Relaxed structures: C2/c Ta2O5(111) on P63mc MgTe(10-10)

2 cells of Ta2O5(111) on 3 of MgTe(10-10), with [01-1] along [0001]; the film is strained by +3.9% and −2.3% in the plane and −0.7% along its normal. The learned potential PET-MAD placed the film on the substrate, for up to three pairs of terminations. DFT then relaxed up to 6 Å on each side of the interface, with the rest of the substrate held and the rest of the film rigid, and the same atoms of each slab alone.

The interface (30 Mg, 120 O, 48 Ta and 30 Te atoms), relaxed in r2SCAN+rVV10:
228
Lattice="0 7.4361 0 -13.6631 0 0 0 0 51.2" pbc="T T F"
Te -9.111 4.424 6.643
Te -4.556 4.424 6.643
Te -0.002 4.424 6.643
Mg -13.662 6.939 7.502
Mg -9.107 6.939 7.502
Mg -4.553 6.939 7.502
Mg -11.387 3.749 8.066
Mg -6.833 3.749 8.066
Mg -2.278 3.749 8.066
Te -11.383 0.881 8.2
Te -6.829 0.881 8.2
Te -2.275 0.881 8.2
Te -11.386 4.636 10.77
Te -6.832 4.636 10.77
Te -2.277 4.636 10.77
Mg -11.387 7.42 10.861
Mg -6.833 7.42 10.861
Mg -2.279 7.42 10.861
Te -9.109 0.947 12.115
Te -4.554 0.947 12.115
Te 0 0.947 12.115
Mg -9.109 3.738 12.115
Mg -4.554 3.738 12.115
Mg 0 3.738 12.115
Mg -9.109 0.02 14.744
Mg -4.554 0.02 14.744
Mg 0 0.02 14.744
Te -9.109 4.665 14.744
Te -4.554 4.665 14.744
Te 0 4.665 14.744
Te -11.386 0.947 16.059
Te -6.832 0.947 16.059
Te -2.277 0.947 16.059
Mg -11.386 3.738 16.059
Mg -6.832 3.738 16.059
Mg -2.277 3.738 16.059
Mg -11.386 0.02 18.689
Mg -6.832 0.02 18.689
Mg -2.277 0.02 18.689
Te -11.386 4.665 18.689
Te -6.832 4.665 18.689
Te -2.277 4.665 18.689
Te -4.552 1.082 19.762
Te -0.007 0.933 20.05
Te -9.089 0.951 20.047
Mg -9.084 3.747 19.988
Mg -0.024 3.744 20.025
Mg -4.561 3.848 20.126
Mg -4.536 7.397 22.23
Te -9.063 4.733 22.596
Mg -8.771 0.054 22.684
Te -0.149 4.596 22.68
Mg -0.223 7.354 22.656
Te -4.689 4.733 22.789
Mg -11.39 3.562 23.494
Te -11.349 0.822 23.629
Te -2.55 0.886 23.791
Te -6.435 1.099 23.792
Mg -2.37 3.714 24.323
Mg -7.087 3.818 24.359
O -4.123 3.255 25.514
O -11.213 3.443 25.494
O -8.226 2.779 25.655
O -1.208 2.848 25.669
O -2.51 5.314 25.975
Ta -4.464 1.385 26.126
O -6.475 4.964 26.091
O -9.384 5.477 26.125
O -13.226 5.176 26.242
Ta -4.431 5.015 26.317
O -4.635 6.957 26.343
Ta -11.315 1.539 26.382
Ta -11.262 5.135 26.467
O -11.487 7.128 26.574
O -0.893 0.169 26.816
O -7.716 0.167 26.87
O -5.907 2.073 27.134
Ta -7.848 5.813 27.232
Ta -1.04 5.806 27.202
O -12.787 2.105 27.325
Ta -1.081 2.116 27.268
Ta -7.839 2.15 27.271
O -3.059 1.492 27.486
O -9.832 1.581 27.563
O -4.252 4.493 28.026
O -1.592 3.891 28.14
O -11.089 4.409 28.095
O -8.383 3.89 28.157
O -2.489 6.367 28.726
O -6.665 5.774 28.845
O -9.3 6.356 28.752
O -13.539 5.78 28.865
O -7.838 1.29 29.322
O -1.03 1.29 29.329
Ta -2.978 0.643 29.543
Ta -9.793 0.647 29.557
O -4.905 0.645 29.562
O -11.716 0.651 29.57
Ta -9.764 4.389 29.625
Ta -2.936 4.397 29.587
O -10.018 2.628 30.018
O -3.215 2.637 29.965
O -6.095 3.304 30.14
O -12.93 3.299 30.151
Ta -13.131 1.523 30.561
Ta -6.294 1.526 30.564
Ta -13.104 5.276 30.581
O -11.197 5.3 30.573
Ta -6.259 5.275 30.585
O -4.367 5.306 30.565
O -8.278 4.63 30.853
O -1.447 4.63 30.853
O -9.446 0.133 31.27
O -2.615 0.133 31.27
O -13.661 7.015 31.392
O -6.829 7.015 31.392
O -7.734 2.045 32.035
O -0.902 2.045 32.035
O -11.951 1.492 32.161
O -5.12 1.492 32.161
O -13.114 4.428 32.574
O -6.282 4.428 32.574
O -10.187 3.77 32.849
Ta -8.278 3.805 32.808
O -3.356 3.77 32.849
Ta -1.446 3.805 32.808
Ta -8.283 0.112 32.851
Ta -1.451 0.112 32.851
O -8.471 5.77 33.276
O -1.639 5.77 33.276
O -11.397 6.434 33.428
O -4.565 6.434 33.428
Ta -11.587 0.96 33.9
O -9.68 0.996 33.856
Ta -4.756 0.96 33.9
O -2.848 0.996 33.856
Ta -11.579 4.654 33.854
Ta -4.747 4.654 33.854
O -13.585 0.339 34.13
O -6.753 0.339 34.13
O -7.921 3.278 34.547
O -1.09 3.278 34.547
O -12.136 2.724 34.669
O -5.304 2.724 34.669
O -13.04 5.19 35.312
O -6.209 5.19 35.312
O -10.426 4.637 35.438
O -3.595 4.637 35.438
O -11.589 0.137 35.851
O -4.757 0.137 35.851
Ta -13.589 3.257 36.128
Ta -6.758 3.257 36.128
O -8.662 6.915 36.126
O -1.831 6.915 36.126
Ta -13.584 6.95 36.085
Ta -6.753 6.95 36.085
O -6.946 1.479 36.553
O -0.114 1.479 36.553
O -9.872 2.142 36.705
O -3.04 2.142 36.705
Ta -10.054 0.363 37.131
Ta -3.222 0.363 37.131
O -8.155 4.141 37.133
O -1.323 4.141 37.133
Ta -10.062 4.104 37.177
Ta -3.231 4.104 37.177
O -12.06 3.484 37.407
O -5.228 3.484 37.407
O -13.228 6.423 37.824
O -6.396 6.423 37.824
O -10.611 5.869 37.946
O -3.779 5.869 37.946
O -11.515 0.899 38.589
O -4.684 0.899 38.589
O -8.901 0.346 38.715
O -2.07 0.346 38.715
O -10.064 3.282 39.128
O -3.232 3.282 39.128
Ta -12.077 2.635 39.407
Ta -5.246 2.635 39.407
Ta -12.047 6.382 39.429
Ta -5.216 6.382 39.429
O -7.151 2.608 39.47
O -0.319 2.608 39.47
O -12.245 4.601 39.845
O -5.413 4.601 39.845
O -8.314 5.22 40.047
O -1.482 5.22 40.047
Ta -8.601 3.461 40.425
Ta -1.769 3.461 40.425
O -13.466 7.233 40.424
Ta -8.571 7.232 40.412
O -6.634 7.233 40.424
Ta -1.74 7.232 40.412
O -10.498 6.608 40.646
O -3.666 6.608 40.646
O -11.654 2.109 41.117
O -4.822 2.109 41.117
O -9.045 1.494 41.254
O -2.213 1.494 41.254
O -9.947 3.966 41.924
O -3.116 3.966 41.924
O -7.31 3.321 42.069
O -0.478 3.321 42.069
O -8.484 6.329 42.411
O -1.653 6.329 42.411
O -12.432 5.785 42.722
O -5.6 5.785 42.722
Ta -10.535 2.044 42.793
Ta -3.703 2.044 42.793
Ta -10.463 5.727 42.796
Ta -3.631 5.727 42.796
O -10.655 0.251 43.129
O -3.823 0.251 43.129
Ta -7.098 6.248 43.65
Ta -0.267 6.248 43.65
O -12.026 2.64 43.797
O -5.195 2.64 43.797
Ta -7.158 2.781 43.771
Ta -0.327 2.781 43.771
O -9.01 2.364 43.966
O -2.179 2.364 43.966
O -6.966 0.593 44.152
O -0.134 0.593 44.152
O -10.11 5.306 44.439
O -3.279 5.306 44.439
O -7.213 4.553 44.591
O -0.381 4.553 44.591

The strained slab of C2/c Ta2O5(111) alone (120 O and 48 Ta atoms), relaxed in r2SCAN+rVV10:
168
Lattice="0 7.4361 0 -13.6631 0 0 0 0 33.6" pbc="T T F"
O -11.148 3.583 7.119
O -4.316 3.583 7.119
O -11.166 0.007 7.59
O -4.335 0.007 7.59
O -8.936 2.221 7.585
O -2.104 2.221 7.585
O -9.223 5.511 7.875
O -2.392 5.511 7.875
Ta -10.919 1.773 8.037
Ta -4.088 1.773 8.037
Ta -11.107 5.192 8.043
Ta -4.275 5.192 8.043
O -13.086 5.369 8.054
O -6.254 5.369 8.054
O -12.788 2.195 8.688
O -5.956 2.195 8.688
O -7.68 0.172 8.787
O -0.848 0.172 8.787
Ta -7.817 2.056 9.082
Ta -0.986 2.056 9.082
Ta -7.753 5.784 9.081
Ta -0.921 5.784 9.081
O -9.999 1.54 9.627
O -3.167 1.541 9.627
O -10.951 4.516 9.73
O -4.119 4.516 9.73
O -8.326 3.877 9.908
O -1.494 3.877 9.907
O -9.272 6.383 10.62
O -2.44 6.383 10.62
O -13.477 5.762 10.751
O -6.645 5.762 10.751
O -7.82 1.346 11.097
O -0.989 1.346 11.097
Ta -9.816 0.636 11.428
Ta -2.985 0.636 11.428
Ta -9.729 4.4 11.404
Ta -2.897 4.4 11.404
O -11.739 0.619 11.462
O -4.907 0.619 11.462
O -10.001 2.665 11.876
O -3.17 2.665 11.876
O -12.899 3.288 12.011
O -6.067 3.288 12.011
Ta -13.128 1.519 12.438
Ta -6.296 1.519 12.438
O -11.165 5.269 12.372
O -4.334 5.269 12.372
Ta -13.072 5.26 12.467
Ta -6.24 5.26 12.467
O -8.262 4.624 12.722
O -1.431 4.624 12.722
O -9.43 0.126 13.139
O -2.599 0.126 13.139
O -13.644 7.008 13.26
O -6.813 7.008 13.26
O -7.718 2.038 13.904
O -0.886 2.038 13.904
O -11.935 1.486 14.029
O -5.103 1.486 14.029
O -13.098 4.421 14.443
O -6.266 4.421 14.443
Ta -8.267 0.106 14.72
Ta -1.435 0.106 14.72
O -10.171 3.764 14.717
Ta -8.262 3.799 14.677
O -3.339 3.764 14.717
Ta -1.43 3.799 14.677
O -8.455 5.764 15.145
O -1.623 5.764 15.145
O -11.38 6.427 15.297
O -4.549 6.427 15.297
O -9.664 0.989 15.725
O -2.832 0.989 15.725
Ta -11.563 4.648 15.723
Ta -4.731 4.648 15.723
Ta -11.571 0.953 15.769
Ta -4.74 0.953 15.769
O -13.569 0.333 15.999
O -6.737 0.333 15.999
O -7.905 3.271 16.416
O -1.073 3.271 16.416
O -12.119 2.717 16.537
O -5.288 2.717 16.537
O -13.024 5.183 17.181
O -6.193 5.183 17.181
O -10.41 4.631 17.306
O -3.578 4.631 17.306
O -11.572 0.13 17.72
O -4.741 0.13 17.72
Ta -13.573 3.251 17.997
Ta -6.742 3.251 17.997
Ta -13.568 6.944 17.954
O -8.646 6.909 17.994
Ta -6.737 6.944 17.954
O -1.814 6.909 17.994
O -6.929 1.473 18.422
O -0.098 1.473 18.422
O -9.855 2.136 18.574
O -3.024 2.136 18.574
Ta -10.037 0.357 19
Ta -3.206 0.357 19
Ta -10.046 4.098 19.046
O -8.139 4.134 19.001
Ta -3.215 4.098 19.046
O -1.307 4.134 19.001
O -12.044 3.477 19.276
O -5.212 3.477 19.276
O -13.212 6.416 19.693
O -6.38 6.416 19.693
O -10.594 5.862 19.814
O -3.763 5.862 19.814
O -11.499 0.892 20.458
O -4.668 0.892 20.458
O -8.885 0.339 20.584
O -2.053 0.339 20.584
O -10.047 3.275 20.997
O -3.216 3.275 20.997
Ta -12.061 2.628 21.275
O -7.135 2.601 21.338
Ta -5.23 2.628 21.275
O -0.303 2.601 21.338
Ta -12.031 6.375 21.298
Ta -5.2 6.375 21.298
O -12.228 4.595 21.714
O -5.397 4.595 21.714
O -8.297 5.214 21.916
O -1.466 5.214 21.916
Ta -8.585 3.455 22.294
Ta -1.753 3.455 22.294
O -13.45 7.226 22.293
Ta -8.555 7.226 22.281
O -6.618 7.226 22.293
Ta -1.724 7.226 22.281
O -10.482 6.601 22.514
O -3.65 6.601 22.514
O -11.638 2.102 22.986
O -4.806 2.102 22.986
O -9.029 1.488 23.122
O -2.197 1.488 23.122
O -9.931 3.959 23.793
O -3.1 3.959 23.793
O -7.293 3.314 23.938
O -0.462 3.314 23.938
O -8.468 6.322 24.28
O -1.636 6.322 24.28
O -12.415 5.778 24.591
O -5.584 5.778 24.591
Ta -10.518 2.037 24.662
Ta -3.687 2.037 24.662
Ta -10.446 5.72 24.665
Ta -3.615 5.72 24.665
O -10.638 0.245 24.998
O -3.807 0.245 24.998
Ta -7.082 6.242 25.519
Ta -0.25 6.242 25.519
Ta -7.142 2.774 25.64
Ta -0.311 2.774 25.64
O -12.01 2.633 25.666
O -5.178 2.633 25.666
O -8.994 2.358 25.835
O -2.162 2.358 25.835
O -6.95 0.587 26.021
O -0.118 0.587 26.021
O -10.094 5.3 26.308
O -3.263 5.3 26.308
O -7.197 4.546 26.459
O -0.365 4.546 26.459
